Relaxed crystal structures

Cu6NbO8 (I422), relaxed in r2SCAN:
{"group": "I422", "cell": {"a": 6.44, "c": 9.182}, "sites": [["Cu", "4c", 0, 0.5, 0], ["Cu", "8j", 0.2686, 0.7686, 0.25], ["Nb", "2a", 0, 0, 0], ["O", "16k", 0.0228, 0.2711, 0.8658]]}

LiNb3O6 (P63/mcm), relaxed in r2SCAN:
{"group": "P6_3/mcm", "cell": {"a": 5.119, "c": 10.498}, "sites": [["Li", "2b", 0, 0, 0], ["Nb", "6g", 0.6441, 0, 0.25], ["O", "12k", 0.3111, 0, 0.1357]]}

SnNb3O6 (P63/mcm), relaxed in r2SCAN:
{"group": "P6_3/mcm", "cell": {"a": 5.101, "c": 12.427}, "sites": [["Sn", "2b", 0, 0, 0], ["Nb", "6g", 0.6578, 0, 0.25], ["O", "12k", 0.325, 0, 0.1497]]}

SnNb3O6 (P63/mcm), no spin, relaxed in r2SCAN:
{"group": "P6_3/mcm", "cell": {"a": 5.101, "c": 12.428}, "sites": [["Sn", "2b", 0, 0, 0], ["Nb", "6g", 0.3422, 0, 0.25], ["O", "12k", 0.3249, 0, 0.6498]]}

Li5Nb8O16 (P-3m1), relaxed in r2SCAN:
{"group": "P-3m1", "cell": {"a": 5.87, "c": 10.465}, "sites": [["Li", "1a", 0, 0, 0], ["Li", "1b", 0, 0, 0.5], ["Li", "3f", 0.5, 0, 0.5], ["Nb", "2d", "1/3", "2/3", 0.2472], ["Nb", "6i", 0.8308, 0.1692, 0.2514], ["O", "2d", "2/3", "1/3", 0.1407], ["O", "6i", 0.16, 0.84, 0.1359], ["O", "2d", "2/3", "1/3", 0.3792], ["O", "6i", 0.1666, 0.8334, 0.3758]]}

Li5Nb8O16 (P-3m1), relaxed in PBEsol:
{"group": "P-3m1", "cell": {"a": 5.849, "c": 10.476}, "sites": [["Li", "1a", 0, 0, 0], ["Li", "1b", 0, 0, 0.5], ["Li", "3f", 0.5, 0, 0.5], ["Nb", "2d", "1/3", "2/3", 0.2485], ["Nb", "6i", 0.8325, 0.1675, 0.2533], ["O", "2d", "2/3", "1/3", 0.1435], ["O", "6i", 0.162, 0.838, 0.1383], ["O", "2d", "2/3", "1/3", 0.3789], ["O", "6i", 0.1675, 0.8325, 0.3762]]}

Li2Nb3O6 (P-31m), relaxed in r2SCAN:
{"group": "P-31m", "cell": {"a": 5.08, "c": 10.466}, "sites": [["Li", "1a", 0, 0, 0], ["Li", "1b", 0, 0, 0.5], ["Li", "2d", "1/3", "2/3", 0.5], ["Nb", "6k", 0.6578, 0, 0.2507], ["O", "6k", 0.3222, 0, 0.1365], ["O", "6k", 0.3304, 0, 0.3766]]}

Na5Nb8O16 (P-3m1), relaxed in r2SCAN:
{"group": "P-3m1", "cell": {"a": 5.929, "c": 11.731}, "sites": [["Na", "1a", 0, 0, 0], ["Na", "1b", 0, 0, 0.5], ["Na", "3f", 0.5, 0, 0.5], ["Nb", "2d", "1/3", "2/3", 0.252], ["Nb", "6i", 0.8325, 0.1675, 0.2549], ["O", "2d", "2/3", "1/3", 0.1571], ["O", "6i", 0.1633, 0.8367, 0.1535], ["O", "2d", "2/3", "1/3", 0.3667], ["O", "6i", 0.1671, 0.8329, 0.365]]}

Na3Nb4O8 (P-6m2), relaxed in r2SCAN:
{"group": "P-6m2", "cell": {"a": 5.924, "c": 17.525}, "sites": [["Na", "1a", 0, 0, 0], ["Na", "2g", 0, 0, 0.3353], ["Na", "6n", 0.4996, 0.5004, 0.3355], ["Nb", "2h", "1/3", "2/3", 0.17], ["Nb", "6n", 0.8325, 0.1675, 0.172], ["Nb", "1f", "2/3", "1/3", 0.5], ["Nb", "3k", 0.1666, 0.8334, 0.5], ["O", "2i", "2/3", "1/3", 0.1064], ["O", "6n", 0.1633, 0.8367, 0.1041], ["O", "2i", "2/3", "1/3", 0.247], ["O", "6n", 0.1671, 0.8329, 0.2459], ["O", "2h", "1/3", "2/3", 0.426], ["O", "6n", 0.8334, 0.1666, 0.426]]}

Li7Nb9O18 (P-62m), relaxed in r2SCAN:
{"group": "P-62m", "cell": {"a": 5.063, "c": 15.866}, "sites": [["Li", "1a", 0, 0, 0], ["Li", "2e", 0, 0, 0.3342], ["Li", "4h", "1/3", "2/3", 0.3354], ["Nb", "6i", 0.6586, 0, 0.1715], ["Nb", "3g", 0.3332, 0, 0.5], ["O", "6i", 0.3229, 0, 0.0959], ["O", "6i", 0.3306, 0, 0.2549], ["O", "6i", 0.6665, 0, 0.4173]]}

Li7Nb9O18 (Cm), no spin, relaxed in r2SCAN:
{"group": "Cm", "cell": {"a": 5.067, "b": 8.767, "c": 15.85, "beta": 94.27}, "sites": [["Li", "2a", 0.04, 0, 0.002], ["Li", "2a", 0.0891, 0, 0.3304], ["Li", "4b", 0.0896, 0.3334, 0.3316], ["Li", "2a", 0.1691, 0, 0.6637], ["Li", "4b", 0.1656, 0.3322, 0.6629], ["Nb", "2a", 0.7103, 0, 0.1673], ["Nb", "4b", 0.7219, 0.3292, 0.1675], ["Nb", "2a", 0.866, 0, 0.8245], ["Nb", "4b", 0.8752, 0.3311, 0.8279], ["Nb", "2a", 0.4611, 0, 0.4971], ["Nb", "4b", 0.9612, 0.1666, 0.4971], ["O", "2a", 0.3561, 0, 0.0911], ["O", "4b", 0.8723, 0.1617, 0.0916], ["O", "2a", 0.5575, 0, 0.9013], ["O", "4b", 1.056, 0.1606, 0.9029], ["O", "2a", 0.4016, 0, 0.2511], ["O", "4b", 0.9054, 0.1652, 0.2513], ["O", "2a", 0.5152, 0, 0.7426], ["O", "4b", 1.021, 0.1671, 0.7432], ["O", "2a", 0.775, 0, 0.4142], ["O", "4b", 0.7753, 0.3332, 0.4142], ["O", "2a", 0.8138, 0, 0.5799], ["O", "4b", 0.8139, 0.3332, 0.5799]]}

Li7Nb9O18 (Cm), relaxed in r2SCAN:
{"group": "Cm", "cell": {"a": 5.067, "b": 8.767, "c": 15.847, "beta": 94.28}, "sites": [["Li", "2a", 0.04, 0, 0.002], ["Li", "2a", 0.0903, 0, 0.3303], ["Li", "4b", 0.0908, 0.3334, 0.3315], ["Li", "2a", 0.1705, 0, 0.6637], ["Li", "4b", 0.1669, 0.3322, 0.6629], ["Nb", "2a", 0.7114, 0, 0.1671], ["Nb", "4b", 0.7231, 0.3292, 0.1674], ["Nb", "2a", 0.8675, 0, 0.8244], ["Nb", "4b", 0.8766, 0.3311, 0.8279], ["Nb", "2a", 0.4625, 0, 0.497], ["Nb", "4b", 0.9625, 0.1666, 0.497], ["O", "2a", 0.3572, 0, 0.091], ["O", "4b", 0.8735, 0.1616, 0.0914], ["O", "2a", 0.5592, 0, 0.9013], ["O", "4b", 0.0575, 0.1606, 0.9029], ["O", "2a", 0.4028, 0, 0.251], ["O", "4b", 0.9066, 0.1652, 0.2511], ["O", "2a", 0.5166, 0, 0.7426], ["O", "4b", 0.0224, 0.1671, 0.7431], ["O", "2a", 0.7763, 0, 0.4142], ["O", "4b", 0.7766, 0.3333, 0.4142], ["O", "2a", 0.8152, 0, 0.5798], ["O", "4b", 0.8152, 0.3332, 0.5798]]}

Li13Nb16O32 (P-3m1), relaxed in r2SCAN:
{"group": "P-3m1", "cell": {"a": 5.843, "c": 20.873}, "sites": [["Li", "1a", 0, 0, 0], ["Li", "2c", 0, 0, 0.2496], ["Li", "6i", 0.4991, 0.5009, 0.2493], ["Li", "1b", 0, 0, 0.5], ["Li", "3f", 0.5, 0, 0.5], ["Nb", "2d", "1/3", "2/3", 0.1236], ["Nb", "6i", 0.8322, 0.1678, 0.126], ["Nb", "2d", "2/3", "1/3", 0.3752], ["Nb", "6i", 0.1666, 0.8334, 0.3753], ["O", "2d", "2/3", "1/3", 0.0707], ["O", "6i", 0.1616, 0.8384, 0.068], ["O", "2d", "2/3", "1/3", 0.1899], ["O", "6i", 0.1674, 0.8326, 0.1887], ["O", "2d", "1/3", "2/3", 0.3125], ["O", "6i", 0.8335, 0.1665, 0.3125], ["O", "2d", "1/3", "2/3", 0.4384], ["O", "6i", 0.8333, 0.1667, 0.4384]]}

Li7Nb9O18 (P63/mmc), relaxed in r2SCAN:
{"group": "P6_3/mmc", "cell": {"a": 8.767, "c": 10.424}, "sites": [["Li", "2a", 0, 0, 0], ["Li", "12i", 0.3427, 0, 0], ["Nb", "6h", 0.1101, 0.2202, 0.25], ["Nb", "6h", 0.4426, 0.8852, 0.25], ["Nb", "6h", 0.776, 0.552, 0.25], ["O", "12k", 0.2192, 0.4384, 0.1288], ["O", "12k", 0.5524, 0.1048, 0.1287], ["O", "12k", 0.8887, 0.7774, 0.1256]]}

Li7Nb9O18 (Cm), relaxed in r2SCAN:
{"group": "Cm", "cell": {"a": 15.521, "b": 8.974, "c": 5.391, "beta": 107.37}, "sites": [["Li", "2a", 0.1667, 0, 0.5], ["Li", "4b", 0.1544, 0.3412, 0.4727], ["Li", "4b", 0.4873, 0.3386, 0.4722], ["Li", "4b", 0.8292, 0.3286, 0.4773], ["Nb", "2a", 0.0053, 0, -0.0244], ["Nb", "2a", 0.3362, 0, -0.0125], ["Nb", "2a", 0.6705, 0, -0.0182], ["Nb", "4b", 0.1527, 0.1446, -0.0221], ["Nb", "4b", 0.4891, 0.1433, -0.0179], ["Nb", "4b", 0.8224, 0.1424, -0.0294], ["O", "2a", 0.9122, 0, 0.2178], ["O", "2a", 0.2434, 0, 0.2338], ["O", "2a", 0.5816, 0, 0.2266], ["O", "4b", 0.9035, 0.3219, 0.2076], ["O", "4b", 0.2382, 0.3242, 0.2008], ["O", "4b", 0.5734, 0.3267, 0.2243], ["O", "2a", 0.0726, 0, 0.6843], ["O", "2a", 0.4006, 0, 0.7032], ["O", "2a", 0.7328, 0, 0.6912], ["O", "4b", 0.0818, 0.3317, 0.766], ["O", "4b", 0.4158, 0.3253, 0.7561], ["O", "4b", 0.7474, 0.3356, 0.753]]}
